Relaxed crystal structures

BaYSi4N7 (P63mc), relaxed in HSE06:
{"group": "P6_3mc", "cell": {"a": 6.045, "c": 9.85}, "sites": [["Ba", "2b", "1/3", "2/3", 0], ["Y", "2b", "1/3", "2/3", 0.3732], ["Si", "2a", 0, 0, 0.4514], ["Si", "6c", 0.174, 0.826, 0.6831], ["N", "2a", 0, 0, 0.26], ["N", "6c", 0.1526, 0.8474, 0.511], ["N", "6c", 0.4876, 0.5124, 0.7355]]}

BaSiN2 (Cmce), relaxed in HSE06:
{"group": "Cmce", "cell": {"a": 5.6, "b": 11.433, "c": 7.57}, "sites": [["Ba", "8f", 0, 0.1636, 0.0632], ["Si", "8f", 0, 0.049, 0.6401], ["N", "8e", 0.25, 0.4038, 0.25], ["N", "8f", 0, 0.101, 0.4196]]}

Ba3Ca2Si2N6 (C2/c), relaxed in HSE06:
{"group": "C2/c", "cell": {"a": 10.034, "b": 6.818, "c": 13.267, "beta": 101.36}, "sites": [["Ba", "4e", 0, 0.0969, 0.25], ["Ba", "8f", 0.0584, 0.2374, 0.9918], ["Ca", "8f", 0.152, 0.441, 0.7176], ["Si", "8f", 0.2211, 0.3511, 0.4206], ["N", "8f", 0.0636, 0.4532, 0.3708], ["N", "8f", 0.1668, 0.1032, 0.6614], ["N", "8f", 0.2123, 0.0907, 0.4462]]}

Ba3Si2As4 (C2/c), relaxed in HSE06:
{"group": "C2/c", "cell": {"a": 9.611, "b": 17.553, "c": 7.766, "beta": 122.62}, "sites": [["Ba", "4e", 0, 0.0571, 0.25], ["Ba", "4e", 0, 0.5645, 0.25], ["Ba", "4e", 0, 0.81, 0.25], ["Si", "8f", 0.1476, 0.3182, 0.3435], ["As", "8f", 0.2392, 0.4269, 0.2549], ["As", "8f", 0.2464, 0.1985, 0.2976]]}

BaCuSiTe3 (Pc), relaxed in HSE06:
{"group": "Pc", "cell": {"a": 7.646, "b": 8.983, "c": 13.266, "beta": 121.65}, "sites": [["Ba", "2a", 0, 0.1253, 0], ["Ba", "2a", 0.3459, 0.3549, 0.4845], ["Cu", "2a", 0.63, 0.5037, 0.8837], ["Cu", "2a", 0.8018, 0.1634, 0.6947], ["Si", "2a", 0.0918, 0.3591, 0.6939], ["Si", "2a", 0.335, 0.1721, 0.7987], ["Te", "2a", 0.1042, 0.031, 0.2945], ["Te", "2a", 0.2957, 0.426, 0.1882], ["Te", "2a", 0.4854, 0.0505, 0.6892], ["Te", "2a", 0.5845, 0.2868, -0.0047], ["Te", "2a", 0.8248, 0.2544, 0.4951], ["Te", "2a", 0.903, 0.4306, 0.7957]]}

BaRh2Si9 (C2/c), relaxed in HSE06:
{"group": "C2/c", "cell": {"a": 6.206, "b": 21.321, "c": 6.217, "beta": 90.25}, "sites": [["Ba", "4e", 0, 0.1869, 0.25], ["Rh", "4e", 0, 0.569, 0.25], ["Rh", "4e", 0, 0.9319, 0.25], ["Si", "4e", 0, 0.7504, 0.25], ["Si", "8f", 0.0006, 0.3404, 0.5247], ["Si", "8f", 0.127, 0.0445, 0.1111], ["Si", "8f", 0.1283, 0.4558, 0.389], ["Si", "8f", 0.2264, 0.1586, 0.7535]]}
